Relaxed structures from a DFT study of B on Si's site next to Pt on Si's site in Si (Fd-3m)

They can include metastable forms, forms that only their symmetry keeps from distorting, and reference structures, such as a clean host or a free molecule. Many lattices were held, and may come from another functional. Learned potentials proposed many of the starting structures, and made any amorphous part.

A supercell with the defect (1 B, 1 Pt and 214 Si atoms, charge -1), relaxed in r2SCAN:
216
Lattice="16.3327 0 0 0 0 16.3327 0 -16.3327 0" pbc="T T T"
Si 0.676 -15.654 0.677
Si 6.115 -15.656 0.671
Si 11.569 -15.651 0.686
Si 3.395 -12.932 0.673
Si 8.845 -12.933 0.682
Si 14.291 -12.924 0.689
Si 0.68 -10.207 0.676
Si 6.123 -10.211 0.676
Si 11.571 -10.206 0.685
Si 3.4 -7.493 0.667
Si 8.849 -7.484 0.678
Si 14.297 -7.478 0.681
Si 0.68 -4.765 0.676
Si 6.124 -4.765 0.67
Si 11.577 -4.761 0.683
Si 3.399 -2.043 0.674
Si 8.847 -2.038 0.681
Si 14.293 -2.039 0.678
Si 4.759 -14.291 2.037
Si 10.211 -14.289 2.049
Si 15.655 -14.291 2.045
Si 2.036 -11.577 2.044
Si 7.486 -11.57 2.042
Si 4.762 -8.85 2.036
Si 10.211 -8.844 2.044
Si 2.042 -6.132 2.031
Si 7.489 -6.122 2.038
Si 4.768 -3.402 2.031
Si 10.221 -3.398 2.049
Si 15.656 -3.399 2.04
Si 2.041 -0.68 2.038
Si 7.492 -0.679 2.035
Si 12.937 -0.679 2.046
Si 12.933 -11.563 2.054
Si 15.654 -8.844 2.053
Si 12.938 -6.119 2.05
Si 3.403 -15.655 3.402
Si 8.856 -15.656 3.413
Si 14.298 -15.653 3.409
Si 0.685 -12.948 3.421
Si 6.125 -12.935 3.402
Si 11.576 -12.933 3.415
Si 3.401 -10.214 3.4
Si 8.851 -10.211 3.404
Si 14.3 -10.216 3.426
Si 0.684 -7.473 3.419
Si 6.129 -7.49 3.398
Si 11.579 -7.487 3.409
Si 3.41 -4.775 3.386
Si 8.858 -4.765 3.403
Si 14.301 -4.755 3.415
Si 0.686 -2.044 3.404
Si 6.139 -2.044 3.388
Si 11.591 -2.038 3.425
Si 2.064 -3.408 4.747
Si 4.788 -0.68 4.739
Si 2.038 -14.323 4.79
Si 7.491 -14.291 4.768
Si 12.938 -14.298 4.779
Si 4.762 -11.576 4.765
Si 10.215 -11.566 4.772
Si 15.653 -11.599 4.793
Si 2.041 -8.854 4.766
Si 7.491 -8.85 4.765
Si 12.942 -8.84 4.779
Si 4.769 -6.13 4.758
Si 10.221 -6.123 4.769
Si 15.666 -6.091 4.794
Si 7.496 -3.402 4.759
Si 12.965 -3.395 4.8
Si 10.229 -0.677 4.785
Si 15.664 -0.678 4.77
Si 6.125 -15.655 6.124
Si 3.4 -12.942 6.128
Si 8.854 -12.932 6.132
Si 0.681 -10.217 6.134
Si 6.127 -10.214 6.126
Si 11.586 -10.214 6.136
Si 3.405 -7.491 6.122
Si 8.86 -7.493 6.127
Si 14.303 -7.467 6.14
Si 6.142 -4.775 6.118
Si 11.582 -4.757 6.135
Si 3.445 -2.05 6.083
Si 8.853 -2.042 6.128
Si 0.706 -15.717 6.174
Si 11.602 -15.661 6.162
Si 14.313 -12.988 6.173
Si 0.701 -4.705 6.166
Si 14.336 -2.019 6.179
Si 4.739 -14.322 7.489
Si 10.219 -14.293 7.493
Si 2.033 -11.588 7.494
Si 7.483 -11.577 7.491
Si 12.944 -11.589 7.495
Si 4.761 -8.854 7.486
Si 10.228 -8.842 7.494
Si 15.657 -8.845 7.492
Si 2.05 -6.118 7.477
Si 7.496 -6.132 7.485
Si 12.969 -6.079 7.503
Si 4.782 -3.408 7.463
Si 10.214 -3.398 7.493
Si 2.024 -0.868 7.505
Si 7.49 -0.68 7.487
Si 15.649 -14.392 7.556
Si 15.787 -3.267 7.598
Si 12.98 -0.669 7.551
Si 3.354 -15.716 8.822
Si 6.107 -12.947 8.843
Si 3.394 -10.217 8.846
Si 8.851 -10.207 8.847
Si 0.681 -7.471 8.846
Si 6.109 -7.474 8.843
Si 11.593 -7.464 8.849
Si 8.852 -4.765 8.847
Si 3.363 -4.706 8.826
Si 6.124 -2.044 8.842
Si 8.851 -15.654 8.851
Si 0.677 -12.968 8.85
Si 11.592 -12.954 8.862
Si 14.298 -10.215 8.852
Si 14.342 -4.682 8.859
Si 11.579 -2.044 8.854
Si 14.422 -15.824 9.025
Pt 0.458 -1.718 9.07
Si 1.932 -3.267 10.071
Si 1.972 -14.391 10.21
Si 7.483 -14.29 10.205
Si 12.967 -14.336 10.209
Si 4.735 -11.599 10.207
Si 10.217 -11.575 10.21
Si 15.653 -11.589 10.207
Si 2.035 -8.845 10.203
Si 7.474 -8.844 10.206
Si 12.938 -8.843 10.208
Si 4.734 -6.092 10.194
Si 10.225 -6.109 10.212
Si 15.654 -6.1 10.206
Si 7.488 -3.399 10.204
Si 12.976 -3.339 10.237
Si 4.758 -0.677 10.196
Si 10.217 -0.677 10.212
B 15.487 -0.683 10.371
Si 0.502 -15.825 11.437
Si 3.354 -12.988 11.547
Si 0.669 -4.682 11.517
Si 3.35 -2.019 11.524
Si 14.346 -1.876 11.513
Si 6.119 -15.653 11.562
Si 11.569 -15.647 11.585
Si 8.839 -12.924 11.569
Si 14.284 -12.943 11.576
Si 0.675 -10.215 11.562
Si 6.102 -10.216 11.56
Si 11.57 -10.203 11.57
Si 3.387 -7.467 11.557
Si 8.846 -7.478 11.563
Si 14.296 -7.473 11.565
Si 6.113 -4.755 11.559
Si 11.595 -4.734 11.564
Si 8.849 -2.039 11.567
Si 4.749 -14.298 12.922
Si 10.199 -14.284 12.929
Si 15.651 -14.337 12.891
Si 2.032 -11.589 12.916
Si 7.473 -11.563 12.927
Si 12.93 -11.567 12.931
Si 4.748 -8.84 12.918
Si 10.205 -8.841 12.929
Si 15.652 -8.843 12.922
Si 2.024 -6.079 12.891
Si 7.477 -6.119 12.922
Si 12.933 -6.113 12.927
Si 4.728 -3.395 12.895
Si 10.212 -3.398 12.93
Si 15.623 -3.339 12.884
Si 1.976 -0.669 12.88
Si 7.482 -0.679 12.924
Si 12.912 -0.685 12.948
Si 3.365 -15.661 14.257
Si 8.841 -15.651 14.291
Si 14.275 -15.647 14.291
Si 0.666 -12.955 14.268
Si 6.112 -12.933 14.284
Si 11.566 -12.928 14.294
Si 3.391 -10.214 14.274
Si 8.843 -10.206 14.289
Si 14.29 -10.203 14.29
Si 0.678 -7.463 14.267
Si 6.119 -7.487 14.281
Si 11.571 -7.478 14.289
Si 3.392 -4.757 14.278
Si 8.844 -4.761 14.284
Si 14.297 -4.733 14.265
Si 0.673 -2.044 14.28
Si 6.103 -2.038 14.27
Si 11.557 -2.035 14.303
Si 2.034 -14.293 15.641
Si 7.478 -14.289 15.649
Si 4.756 -11.566 15.645
Si 15.65 -11.575 15.642
Si 2.034 -8.842 15.632
Si 7.483 -8.844 15.649
Si 4.758 -6.123 15.639
Si 15.648 -6.109 15.635
Si 2.034 -3.398 15.645
Si 7.478 -3.398 15.639
Si 12.93 -3.397 15.648
Si 4.742 -0.677 15.631
Si 15.648 -0.677 15.643
Si 12.931 -14.284 15.661
Si 10.206 -11.566 15.654
Si 12.931 -8.841 15.655
Si 10.208 -6.118 15.652
Si 10.202 -0.678 15.658
